Relaxed structures from a DFT study of these cases:
- tetrakis(dimethylamido)hafnium adsorbed on a full inhibitor layer of acetylacetone (enol) (bound by Hacac + OH* → C5H7O2* + H2O; 2.8 per nm²) on Cu2O(100) with 5.6 bridging OH per nm² (a model of copper's native oxide)
- the reaction [C5H7O2]* + Hf(NMe2)4 → NMe2* + [C5H7O2]Hf(NMe2)3* (Hf(NMe2)4 = tetrakis(dimethylamido)hafnium) at a full inhibitor layer of acetylacetone (enol) (bound by Hacac + OH* → C5H7O2* + H2O; 2.8 per nm²) on Cu2O(100) with 5.6 bridging OH per nm² (a model of copper's native oxide)
- the reaction O-H* + Hf(NMe2)4 → O-Hf(NMe2)3* + HNMe2 (Hf(NMe2)4 = tetrakis(dimethylamido)hafnium) at a full inhibitor layer of acetylacetone (enol) (bound by Hacac + OH* → C5H7O2* + H2O; 2.8 per nm²) on Cu2O(100) with 5.6 bridging OH per nm² (a model of copper's native oxide)
- the reaction Hf(NMe2)4 → Hf(NMe2)3* + NMe2* (Hf(NMe2)4 = tetrakis(dimethylamido)hafnium) at a full inhibitor layer of acetylacetone (enol) (bound by Hacac + OH* → C5H7O2* + H2O; 2.8 per nm²) on Cu2O(100) with 5.6 bridging OH per nm² (a model of copper's native oxide)
- tetrakis(dimethylamido)hafnium adsorbed on a full inhibitor layer of acetylacetone (enol) (bound by Hacac + OH* → C5H7O2* + H2O; 2.8 per nm²), less one molecule per cell, on Cu2O(100) with 5.6 bridging OH per nm² (a model of copper's native oxide)
- the reaction O-H* + Hf(NMe2)4 → O-Hf(NMe2)3* + HNMe2 (Hf(NMe2)4 = tetrakis(dimethylamido)hafnium) at a full inhibitor layer of acetylacetone (enol) (bound by Hacac + OH* → C5H7O2* + H2O; 2.8 per nm²), less one molecule per cell, on Cu2O(100) with 5.6 bridging OH per nm² (a model of copper's native oxide)
- the reaction [C5H7O2]* + Hf(NMe2)4 → NMe2* + [C5H7O2]Hf(NMe2)3* (Hf(NMe2)4 = tetrakis(dimethylamido)hafnium) at a full inhibitor layer of acetylacetone (enol) (bound by Hacac + OH* → C5H7O2* + H2O; 2.8 per nm²), less one molecule per cell, on Cu2O(100) with 5.6 bridging OH per nm² (a model of copper's native oxide)
- the reaction Hf(NMe2)4 → Hf(NMe2)3* + NMe2* (Hf(NMe2)4 = tetrakis(dimethylamido)hafnium) at a full inhibitor layer of acetylacetone (enol) (bound by Hacac + OH* → C5H7O2* + H2O; 2.8 per nm²), less one molecule per cell, on Cu2O(100) with 5.6 bridging OH per nm² (a model of copper's native oxide)

They can include metastable forms and reference structures, such as a clean host or a free molecule. Learned potentials proposed many of the starting structures, and made any amorphous part.

A slab (C28Cu64H64HfN4O44), relaxed in r2SCAN+rVV10 with the first 56 atoms held:
205
Lattice="11.9648 0 0 0 11.9648 0 0 0 32.5" pbc="T T F"
H 2.984 0.804 6.008
H 8.967 0.816 6.012
H 5.975 3.802 6.002
H 11.955 3.81 6.005
H 2.991 6.791 6.003
H 8.97 6.787 6
H 5.982 9.79 6.003
H 11.963 9.783 6.015
O 5.976 2.989 6.521
O 11.957 2.994 6.521
O 2.989 5.976 6.522
O 8.971 5.975 6.521
O 5.98 8.975 6.521
O 11.962 8.967 6.53
O 2.984 11.954 6.526
O 8.966 11.963 6.525
Cu 1.565 0.014 7.71
Cu 4.402 0.014 7.711
Cu 7.549 0.019 7.711
Cu 10.384 0.017 7.71
Cu 1.411 3.013 7.706
Cu 4.558 3.011 7.706
Cu 7.394 3.013 7.707
Cu 10.54 3.014 7.707
Cu 1.57 6.001 7.707
Cu 4.406 5.999 7.708
Cu 7.552 5.999 7.706
Cu 10.388 6.001 7.708
Cu 1.416 8.988 7.714
Cu 4.563 8.997 7.707
Cu 7.397 8.995 7.708
Cu 10.542 8.988 7.713
O 5.975 0.001 8.656
O 2.984 2.989 8.651
O 8.967 2.991 8.653
O 5.98 5.982 8.652
O 11.962 5.983 8.652
O 2.992 8.972 8.655
O 8.968 8.971 8.656
O 11.957 11.963 8.655
Cu 2.983 1.487 9.713
Cu 5.978 1.505 9.71
Cu 8.969 1.488 9.714
Cu 11.959 1.503 9.708
Cu 2.985 4.491 9.708
Cu 5.98 4.481 9.716
Cu 8.97 4.493 9.71
Cu 11.96 4.482 9.714
Cu 2.989 7.469 9.715
Cu 5.978 7.486 9.708
Cu 8.969 7.469 9.718
Cu 11.961 7.485 9.71
Cu 2.986 10.476 9.71
Cu 5.977 10.463 9.717
Cu 8.969 10.476 9.71
Cu 11.958 10.46 9.715
O 9.117 0.003 10.827
O 6.03 2.989 10.768
O 11.912 2.987 10.772
O 2.8 5.973 10.773
O 9.068 5.979 10.776
O 6.145 8.972 10.773
O 11.928 8.969 10.794
O 2.801 11.963 10.816
Cu 4.459 2.976 11.717
Cu 4.368 5.998 11.713
Cu 7.497 6.003 11.725
Cu 1.415 3.009 11.849
Cu 7.539 2.974 11.82
Cu 1.518 8.991 11.751
Cu 4.618 9.055 11.768
Cu 4.422 11.951 11.751
Cu 7.574 0.017 11.856
Cu 10.499 2.99 11.92
Cu 1.358 6.001 11.93
Cu 10.444 9.013 11.855
Cu 7.571 9.059 11.932
Cu 10.46 6.085 11.972
Cu 1.366 11.854 12.06
Cu 10.48 11.915 12.11
O 5.924 6.064 12.669
O 3.064 9.039 12.719
O 2.973 3.036 12.792
O 5.979 11.9 12.784
O 8.999 3.041 12.931
O 9.054 9.093 13.033
O 11.893 6.115 13.109
O 11.896 11.786 13.31
Cu 5.809 1.57 13.64
Cu 5.788 4.486 13.598
Cu 3.268 7.408 13.589
Cu 3.058 1.426 13.674
Cu 8.578 4.65 13.72
Cu 5.976 7.581 13.707
Cu 3.114 10.577 13.702
Cu 3.029 4.586 13.769
Cu 8.722 7.467 13.813
Cu 0.373 1.543 13.889
Cu 8.827 10.685 13.925
Cu 8.636 1.607 14.028
Cu 0.22 4.495 13.995
Cu 5.938 10.443 13.978
Cu 0.777 7.417 14.082
O 5.611 3.057 14.746
O 3.14 0.028 14.867
O 3.126 6.045 14.929
O 8.457 6.046 14.939
O 0.787 3.004 15.033
O 8.566 0.119 15.144
O 5.95 8.856 15.082
H 6.466 3.1 15.228
O 1.628 8.591 15.243
Cu 11.659 11.435 15.169
H 4.026 0.048 15.286
H 9.301 5.802 15.387
O 10.74 4.868 15.666
H 10.584 8.867 15.653
O 8.055 2.861 15.806
H 11.148 7.194 15.865
O 5.53 11.475 15.925
H 5.716 6.494 16.123
C 3.191 6.171 16.225
H 2.822 2.054 16.345
C 0.884 2.943 16.342
C 2.302 8.521 16.326
H 7.968 9.901 16.312
C 8.396 0.003 16.432
H 4.316 4.362 16.377
C 10.67 8.045 16.37
C 5.897 8.609 16.366
H 3.142 10.41 16.466
H 7.292 7.037 16.583
H 1.499 0.946 16.69
H 9.667 7.737 16.667
H 9.608 10.33 16.741
C 10.977 4.496 16.84
C 6.227 7.215 16.768
C 1.87 1.962 16.875
C 7.762 2.352 16.923
C 2.901 7.36 16.864
C 8.557 10.583 16.927
C 3.642 4.972 16.985
O 11.527 11.205 16.969
H 0.296 8.954 17.124
C 2.456 9.802 17.059
H 1.524 10.378 17.074
C 5.427 10.949 17.064
C 0.125 3.698 17.204
H 2.764 4.367 17.228
C 8.064 1.028 17.29
C 5.634 9.572 17.317
N 11.448 8.498 17.521
H 5.882 2.975 17.677
H 7.097 4.249 17.68
H 9.49 5.79 17.706
H 0.303 6.551 17.818
H 5.994 7.024 17.815
H 2.018 2.099 17.946
C 6.939 3.189 17.874
H 9.253 4.063 17.949
C 10.002 4.854 17.923
H 4.118 5.252 17.925
H 3.201 7.428 17.901
H 8.293 10.47 17.977
H 3.936 0.033 18.137
H 5.5 0.84 18.1
H 2.853 9.666 18.061
C 5.017 11.836 18.204
H 7.915 0.743 18.32
H 0.295 3.543 18.261
H 8.637 8.178 18.317
H 5.598 9.24 18.346
C 11.902 7.41 18.392
H 11.556 1.351 18.453
H 10.088 2.251 18.819
Hf 10.995 10.551 18.758
H 1.617 0.097 18.947
H 7.139 2.954 18.921
H 10.468 4.894 18.907
H 11.087 7.102 19.043
H 0.748 7.784 19.014
C 10.811 1.527 19.232
H 5.236 11.406 19.181
C 8.705 8.275 19.401
N 10.165 0.294 19.596
H 8.943 7.275 19.811
H 7.689 8.515 19.768
N 9.663 9.274 19.784
N 0.778 10.364 19.846
H 2.759 11.094 19.894
C 1.719 11.458 19.852
H 11.309 2.021 20.087
H 8.471 1.363 20.258
C 9.129 0.529 20.565
H 1.584 0.16 20.72
H 8.506 11.609 20.695
H 2.036 9.048 20.914
H 0.304 8.68 21.013
C 1.026 9.495 20.971
C 9.687 9.385 21.229
H 9.527 0.813 21.555
H 8.691 9.61 21.647
H 10.364 10.179 21.556
H 10.021 8.446 21.706
H 0.977 10.03 21.935

A slab (C26Cu64H57HfN3O44), relaxed in r2SCAN+rVV10 with the first 56 atoms held:
195
Lattice="11.9648 0 0 0 11.9648 0 0 0 32.5" pbc="T T F"
H 2.984 0.804 6.008
H 8.967 0.816 6.012
H 5.975 3.802 6.002
H 11.955 3.81 6.005
H 2.991 6.791 6.003
H 8.97 6.787 6
H 5.982 9.79 6.003
H 11.963 9.783 6.015
O 5.976 2.989 6.521
O 11.957 2.994 6.521
O 2.989 5.976 6.522
O 8.971 5.975 6.521
O 5.98 8.975 6.521
O 11.962 8.967 6.53
O 2.984 11.954 6.526
O 8.966 11.963 6.525
Cu 1.565 0.014 7.71
Cu 4.402 0.014 7.711
Cu 7.549 0.019 7.711
Cu 10.384 0.017 7.71
Cu 1.411 3.013 7.706
Cu 4.558 3.011 7.706
Cu 7.394 3.013 7.707
Cu 10.54 3.014 7.707
Cu 1.57 6.001 7.707
Cu 4.406 5.999 7.708
Cu 7.552 5.999 7.706
Cu 10.388 6.001 7.708
Cu 1.416 8.988 7.714
Cu 4.563 8.997 7.707
Cu 7.397 8.995 7.708
Cu 10.542 8.988 7.713
O 5.975 0.001 8.656
O 2.984 2.989 8.651
O 8.967 2.991 8.653
O 5.98 5.982 8.652
O 11.962 5.983 8.652
O 2.992 8.972 8.655
O 8.968 8.971 8.656
O 11.957 11.963 8.655
Cu 2.983 1.487 9.713
Cu 5.978 1.505 9.71
Cu 8.969 1.488 9.714
Cu 11.959 1.503 9.708
Cu 2.985 4.491 9.708
Cu 5.98 4.481 9.716
Cu 8.97 4.493 9.71
Cu 11.96 4.482 9.714
Cu 2.989 7.469 9.715
Cu 5.978 7.486 9.708
Cu 8.969 7.469 9.718
Cu 11.961 7.485 9.71
Cu 2.986 10.476 9.71
Cu 5.977 10.463 9.717
Cu 8.969 10.476 9.71
Cu 11.958 10.46 9.715
O 2.856 -0.001 10.816
O 9.088 0.006 10.814
O 5.986 2.988 10.776
O 11.934 2.983 10.772
O 2.866 5.974 10.78
O 9.041 5.985 10.779
O 6.077 8.97 10.78
O 11.948 8.967 10.799
Cu 4.457 2.952 11.79
Cu 7.508 3.057 11.806
Cu 4.4 5.96 11.773
Cu 7.513 5.972 11.792
Cu 1.528 8.971 11.781
Cu 4.575 9.023 11.818
Cu 10.44 9.02 11.833
Cu 4.448 11.959 11.782
Cu 7.558 0.049 11.852
Cu 1.403 2.969 11.893
Cu 10.503 3.079 11.894
Cu 1.415 6.004 11.912
Cu 10.47 6.076 11.933
Cu 7.52 9.053 11.912
Cu 1.422 11.808 12.022
Cu 10.487 11.875 12.041
O 5.947 5.949 12.745
O 2.952 2.971 12.848
O 3.042 9.008 12.809
O 5.99 11.94 12.821
O 8.987 3.236 12.868
O 11.929 6.04 13.037
O 9.016 9.154 12.977
O 11.927 11.646 13.195
Cu 3.151 7.354 13.645
Cu 6.018 7.551 13.644
Cu 5.928 1.585 13.726
Cu 5.892 4.402 13.723
Cu 3.067 1.393 13.757
Cu 3.045 4.508 13.816
Cu 3.135 10.563 13.764
Cu 0.13 1.391 13.9
Cu 8.829 1.712 13.902
Cu 8.911 4.797 13.865
Cu 8.932 7.582 13.898
Cu 8.875 10.734 13.909
Cu 0.014 4.417 13.967
Cu 5.949 10.453 13.966
Cu 0.634 7.284 14.207
O 3.192 0.005 14.947
O 5.878 3.008 14.925
O 8.645 0.247 15.047
O 3.049 5.963 14.957
O 6.001 8.842 15.01
Cu 11.642 11.038 14.958
O 0.211 2.877 15.064
O 8.905 6.196 15.092
H 6.77 3.033 15.312
H 4.085 0.019 15.352
O 1.451 8.449 15.378
H 9.789 6.132 15.506
O 8.645 3.048 15.639
O 11.481 5.601 15.842
H 5.578 6.458 15.898
O 5.574 11.411 15.985
H 2.083 1.366 16.199
C 8.462 0.201 16.339
C 0.557 2.839 16.329
C 3.108 6.042 16.265
C 5.896 8.521 16.275
H 7.752 10.185 16.269
H 7.209 6.861 16.364
C 2.172 8.374 16.418
H 4.597 4.526 16.505
H 3.138 10.202 16.456
C 6.157 7.088 16.579
H 0.529 0.727 16.655
H 9.432 10.378 16.685
O 11.456 10.682 16.738
C 1.197 1.587 16.802
C 8.47 2.654 16.824
H 2.954 4.002 16.796
C 2.769 7.19 16.941
C 8.431 10.79 16.867
C 3.647 4.834 16.953
C 11.87 5.189 16.966
H 9.298 8.158 17.05
C 2.435 9.665 17.098
H 1.528 10.267 17.113
C 5.439 10.826 17.09
C 8.355 1.294 17.181
C 0.388 3.884 17.216
C 5.617 9.432 17.273
H 7.765 4.542 17.502
H 5.921 6.831 17.61
H 11.692 7.151 17.82
H 1.473 1.65 17.854
C 8.374 3.719 17.882
H 8.166 10.729 17.921
H 3.764 4.993 18.024
H 3.065 7.239 17.982
H 4.046 0.078 18.128
H 9.377 4.119 18.056
C 11.84 6.122 18.142
C 9.055 7.969 18.099
H 2.871 9.545 18.085
H 8.236 1.057 18.229
H 0.721 3.689 18.227
H 7.993 8.215 18.248
H 5.721 0.588 18.29
H 11.009 1.602 18.255
H 9.155 6.886 18.262
H 5.53 9.041 18.278
C 5.069 11.678 18.272
Hf 11.072 10.369 18.592
H 0.796 6.042 18.721
H 7.975 3.352 18.827
H 11.017 5.85 18.81
N 9.903 8.727 18.988
H 5.12 11.145 19.22
C 10.759 1.457 19.305
H 9.932 2.144 19.539
N 10.401 0.088 19.572
H 1.282 0.049 19.774
N 0.747 9.979 19.788
H 11.619 1.791 19.916
H 2.217 8.455 19.944
H 2.656 10.902 19.879
H 0.531 7.915 20.053
C 1.612 11.06 20.199
C 1.211 8.725 20.318
C 9.698 8.314 20.362
H 9.894 7.237 20.489
H 8.664 8.493 20.702
C 9.843 11.926 20.902
H 8.938 0.581 21.018
H 10.371 8.847 21.039
H 9.556 10.895 21.119
H 1.631 11.179 21.295
H 1.29 8.752 21.418
H 10.552 0.282 21.683

A slab (C20Cu64H40O44), relaxed in r2SCAN+rVV10 with the first 56 atoms held:
168
Lattice="11.9648 0 0 0 11.9648 0 0 0 27.5" pbc="T T F"
H 2.984 0.804 6.008
H 8.967 0.816 6.012
H 5.975 3.802 6.002
H 11.955 3.81 6.005
H 2.991 6.791 6.003
H 8.97 6.787 6
H 5.982 9.79 6.003
H 11.963 9.783 6.015
O 5.976 2.989 6.521
O 11.957 2.994 6.521
O 2.989 5.976 6.522
O 8.971 5.975 6.521
O 5.98 8.975 6.521
O 11.962 8.967 6.53
O 2.984 11.954 6.526
O 8.966 11.963 6.525
Cu 1.565 0.014 7.71
Cu 4.402 0.014 7.711
Cu 7.549 0.019 7.711
Cu 10.384 0.017 7.71
Cu 1.411 3.013 7.706
Cu 4.558 3.011 7.706
Cu 7.394 3.013 7.707
Cu 10.54 3.014 7.707
Cu 1.57 6.001 7.706
Cu 4.406 5.999 7.708
Cu 7.552 5.999 7.706
Cu 10.388 6.001 7.708
Cu 1.416 8.988 7.714
Cu 4.563 8.997 7.706
Cu 7.397 8.995 7.708
Cu 10.542 8.988 7.713
O 5.975 0.001 8.656
O 2.984 2.989 8.651
O 8.967 2.991 8.653
O 5.98 5.982 8.652
O 11.962 5.983 8.652
O 2.992 8.972 8.655
O 8.968 8.971 8.656
O 11.957 11.963 8.655
Cu 2.983 1.487 9.713
Cu 5.978 1.505 9.71
Cu 8.969 1.488 9.714
Cu 11.959 1.503 9.708
Cu 2.985 4.491 9.708
Cu 5.98 4.481 9.716
Cu 8.97 4.493 9.71
Cu 11.96 4.482 9.714
Cu 2.989 7.469 9.715
Cu 5.978 7.486 9.708
Cu 8.969 7.469 9.718
Cu 11.961 7.485 9.71
Cu 2.986 10.476 9.71
Cu 5.977 10.463 9.717
Cu 8.969 10.476 9.71
Cu 11.958 10.46 9.715
O 6.047 2.991 10.79
O 11.9 2.99 10.787
O 2.942 5.976 10.789
O 9.018 5.978 10.791
O 0.064 8.97 10.791
O 5.917 8.97 10.789
O 3.034 11.962 10.789
O 8.926 11.962 10.79
Cu 4.527 2.953 11.821
Cu 7.504 5.947 11.832
Cu 10.51 8.934 11.823
Cu 1.521 11.93 11.83
Cu 7.492 0.007 11.937
Cu 1.424 2.98 11.851
Cu 7.528 2.979 11.89
Cu 10.478 2.996 11.948
Cu 1.51 5.985 11.937
Cu 4.425 5.968 11.861
Cu 10.506 5.975 11.879
Cu 1.545 8.96 11.892
Cu 7.407 8.962 11.852
Cu 4.523 11.961 11.878
Cu 10.408 11.954 11.864
Cu 4.495 8.976 11.952
O 2.98 2.952 12.813
O 5.968 5.951 12.845
O 8.963 8.935 12.816
O 11.953 11.933 12.846
O 8.988 2.97 13.009
O 0.01 5.976 12.984
O 3.005 8.95 13.012
O 5.992 11.962 12.983
Cu 3.023 1.417 13.814
Cu 0.072 1.533 13.795
Cu 6.038 4.409 13.834
Cu 3.079 4.512 13.768
Cu 8.99 7.401 13.818
Cu 6.048 7.518 13.792
Cu 0.052 10.389 13.833
Cu 9.063 10.494 13.772
Cu 6.005 1.606 13.887
Cu 8.963 4.593 13.886
Cu 0.027 7.583 13.888
Cu 2.999 10.572 13.889
Cu 8.996 1.421 14.046
Cu 0.008 4.427 14.02
Cu 3.007 7.4 14.049
Cu 5.983 10.413 14.018
O 3.044 0.056 15.049
O 0.116 2.869 15.105
O 6.076 3.041 15.063
O 3.131 5.822 15.104
O 9.007 6.038 15.051
O 6.09 8.855 15.103
O 0.094 9.02 15.062
O 9.105 11.807 15.105
H 3.94 0.038 15.442
H 6.975 3.012 15.449
H 9.904 6.015 15.441
H 0.992 8.994 15.448
O 8.626 2.5 15.943
O 11.574 5.54 15.89
O 5.619 11.534 15.893
O 2.638 8.474 15.954
H 2.78 3.516 16.284
H 8.746 9.517 16.316
H 11.72 0.616 16.384
H 1.466 0.988 16.424
C 0.19 2.692 16.395
H 4.476 3.928 16.42
C 3.165 5.603 16.388
H 5.706 6.604 16.388
H 7.421 6.961 16.409
C 6.161 8.676 16.393
H 10.452 9.905 16.401
C 9.164 11.598 16.39
C 0.492 1.296 16.824
C 3.476 4.199 16.783
C 6.454 7.278 16.819
C 9.467 10.193 16.788
C 11.685 5.062 17.045
C 5.72 11.051 17.047
C 8.694 1.988 17.087
C 2.677 7.952 17.095
C 8.987 0.625 17.34
C 0.028 3.707 17.324
C 2.959 6.585 17.342
C 6.007 9.69 17.323
H 0.477 1.188 17.907
H 3.413 4.051 17.86
H 6.45 7.169 17.903
H 9.432 10.056 17.868
H 5.899 0.992 17.978
H 11.886 6.961 17.987
H 1.504 9.439 18.068
C 5.464 0.019 18.204
H 7.392 3.26 18.184
H 9.072 3.771 18.181
C 11.422 5.997 18.199
H 4.382 0.161 18.299
C 8.422 2.898 18.258
H 10.343 6.167 18.265
C 2.405 8.857 18.27
H 9.055 0.313 18.373
H 0.123 3.421 18.363
H 3.002 6.265 18.374
H 6.1 9.403 18.362
H 3.233 9.566 18.353
H 8.564 2.413 19.223
H 11.774 5.608 19.154
H 2.298 8.318 19.21
H 5.85 11.606 19.151

A slab (C28Cu64H64HfN4O44), relaxed in r2SCAN+rVV10 with the first 56 atoms held:
205
Lattice="11.9648 0 0 0 11.9648 0 0 0 32.5" pbc="T T F"
H 2.984 0.804 6.008
H 8.967 0.816 6.012
H 5.975 3.802 6.002
H 11.955 3.81 6.005
H 2.991 6.791 6.003
H 8.97 6.787 6
H 5.982 9.79 6.003
H 11.963 9.783 6.015
O 5.976 2.989 6.521
O 11.957 2.994 6.521
O 2.989 5.976 6.522
O 8.971 5.975 6.521
O 5.98 8.975 6.521
O 11.962 8.967 6.53
O 2.984 11.954 6.526
O 8.966 11.963 6.525
Cu 1.565 0.014 7.71
Cu 4.402 0.014 7.711
Cu 7.549 0.019 7.711
Cu 10.384 0.017 7.71
Cu 1.411 3.013 7.706
Cu 4.558 3.011 7.706
Cu 7.394 3.013 7.707
Cu 10.54 3.014 7.707
Cu 1.57 6.001 7.707
Cu 4.406 5.999 7.708
Cu 7.552 5.999 7.706
Cu 10.388 6.001 7.708
Cu 1.416 8.988 7.714
Cu 4.563 8.997 7.707
Cu 7.397 8.995 7.708
Cu 10.542 8.988 7.713
O 5.975 0.001 8.656
O 2.984 2.989 8.651
O 8.967 2.991 8.653
O 5.98 5.982 8.652
O 11.962 5.983 8.652
O 2.992 8.972 8.655
O 8.968 8.971 8.656
O 11.957 11.963 8.655
Cu 2.983 1.487 9.713
Cu 5.978 1.505 9.71
Cu 8.969 1.488 9.714
Cu 11.959 1.503 9.708
Cu 2.985 4.491 9.708
Cu 5.98 4.481 9.716
Cu 8.97 4.493 9.71
Cu 11.96 4.482 9.714
Cu 2.989 7.469 9.715
Cu 5.978 7.486 9.708
Cu 8.969 7.469 9.718
Cu 11.961 7.485 9.71
Cu 2.986 10.476 9.71
Cu 5.977 10.463 9.717
Cu 8.969 10.476 9.71
Cu 11.958 10.46 9.715
O 6.151 3.001 10.777
O 11.781 2.992 10.762
O 3.145 5.979 10.816
O 8.933 5.982 10.81
O 6.072 8.969 10.789
O 11.892 8.961 10.806
O 2.821 11.959 10.758
O 8.939 11.951 10.774
Cu 4.376 0.093 11.724
Cu 4.543 3.038 11.671
Cu 1.356 3.054 11.745
Cu 7.441 0.036 11.825
Cu 1.596 5.919 11.833
Cu 1.499 8.83 11.789
Cu 4.563 8.91 11.842
Cu 1.271 11.898 11.764
Cu 7.628 2.891 11.891
Cu 10.39 2.851 11.946
Cu 10.424 5.929 11.904
Cu 7.537 8.842 11.914
Cu 10.42 8.834 11.939
Cu 10.333 11.834 11.941
Cu 4.614 5.885 11.995
Cu 7.572 5.892 12.081
O 2.966 3.15 12.611
O 5.879 0.277 12.728
O 0.042 5.751 12.846
O 3.03 8.795 12.841
O 11.831 11.846 12.961
O 9.003 2.746 13.126
O 8.968 8.667 13.063
O 6.075 5.784 13.157
Cu 2.699 1.571 13.492
Cu 0.037 1.66 13.564
Cu 5.926 1.886 13.647
Cu 9.156 4.61 13.56
Cu 2.778 10.475 13.557
Cu 0.131 10.201 13.731
Cu 8.66 10.387 13.736
Cu 5.87 10.664 13.698
Cu 2.976 4.551 13.765
Cu 0.18 7.323 13.765
Cu 6.019 7.52 13.768
Cu 8.606 1.182 14.026
Cu 11.858 4.336 14.026
Cu 3.06 7.367 14.024
Cu 8.919 6.941 14.115
O 2.582 0.073 14.537
O 5.983 3.369 14.724
Cu 7.08 5.194 14.741
O 5.93 9.125 14.77
O 0.238 8.766 14.891
H 3.471 0.108 14.981
O 11.78 2.812 15.123
O 3.018 5.819 15.112
O 8.408 11.658 15.157
O 4.973 11.779 15.336
H 1.083 8.773 15.378
H 6.216 2.895 15.539
H 9.707 4.051 15.626
H 11.226 0.431 15.71
H 8.315 2.938 15.682
H 10.585 10.293 15.672
H 1.019 0.402 15.806
O 9.673 7.063 15.945
H 10.434 7.656 15.857
H 4.32 3.734 16.015
H 5.757 7.031 16.144
O 2.817 8.472 16.086
C 5.976 9.119 16.082
C 8.836 3.741 16.214
C 0.113 0.785 16.296
C 0.091 2.274 16.284
H 9.235 9.342 16.253
C 3.328 5.57 16.364
H 7.395 7.595 16.444
C 9.813 10.253 16.447
C 8.904 11.423 16.364
H 2.62 3.582 16.475
N 7.993 4.917 16.482
C 5.017 11.372 16.523
O 6.826 1.521 16.692
C 3.544 4.134 16.68
C 6.341 7.806 16.652
H 0.168 7.294 16.85
C 5.667 10.181 16.904
H 9.218 3.292 17.14
H 6.301 3.735 17.124
O 11.317 5.041 17.129
C 3.147 7.933 17.168
H 3.162 0.007 17.33
H 0.041 0.386 17.308
C 3.428 6.546 17.325
H 4.422 1.244 17.408
C 0.388 2.956 17.444
H 10.287 10.149 17.422
C 8.544 0.128 17.505
C 4.224 0.181 17.54
C 6.944 4.552 17.45
C 7.439 1.029 17.644
H 0.322 8.915 17.565
H 3.821 3.979 17.723
H 6.324 5.421 17.673
H 6.168 7.735 17.718
C 0.138 4.303 17.785
C 0.157 7.846 17.788
Hf 9.521 6.201 17.95
H 5.748 9.992 17.961
H 0.797 2.343 18.238
H 2.957 9.79 18.229
H 3.726 6.218 18.313
H 7.408 4.219 18.39
H 1.028 7.508 18.361
C 3.257 8.765 18.425
H 9.014 11.749 18.419
N 10.919 7.623 18.544
H 8.615 9.167 18.491
H 4.428 11.844 18.566
H 9.814 2.84 18.731
H 1.646 5.46 18.674
H 4.283 8.745 18.796
C 0.811 4.841 19.011
C 6.983 1.291 19.064
H 6.165 2.007 19.076
N 8.092 7.217 19.097
H 6.954 8.999 19.078
H 2.633 8.346 19.215
C 7.989 8.652 19.218
H 6.655 0.354 19.524
H 1.206 4.051 19.646
N 9.65 4.796 19.551
H 0.123 5.484 19.559
H 11.158 9.433 19.617
H 7.808 1.665 19.669
C 9.905 3.381 19.673
H 6.089 6.858 19.698
C 11.041 8.346 19.786
C 7.129 6.629 20.002
H 10.914 3.17 20.072
H 7.235 5.547 20.052
H 8.273 9.002 20.225
H 11.937 8.027 20.348
H 9.209 2.921 20.395
H 10.179 8.201 20.429
C 9.758 5.328 20.901
H 9.544 6.392 20.935
H 7.24 7.028 21.023
H 10.768 5.172 21.321
H 9.06 4.822 21.589
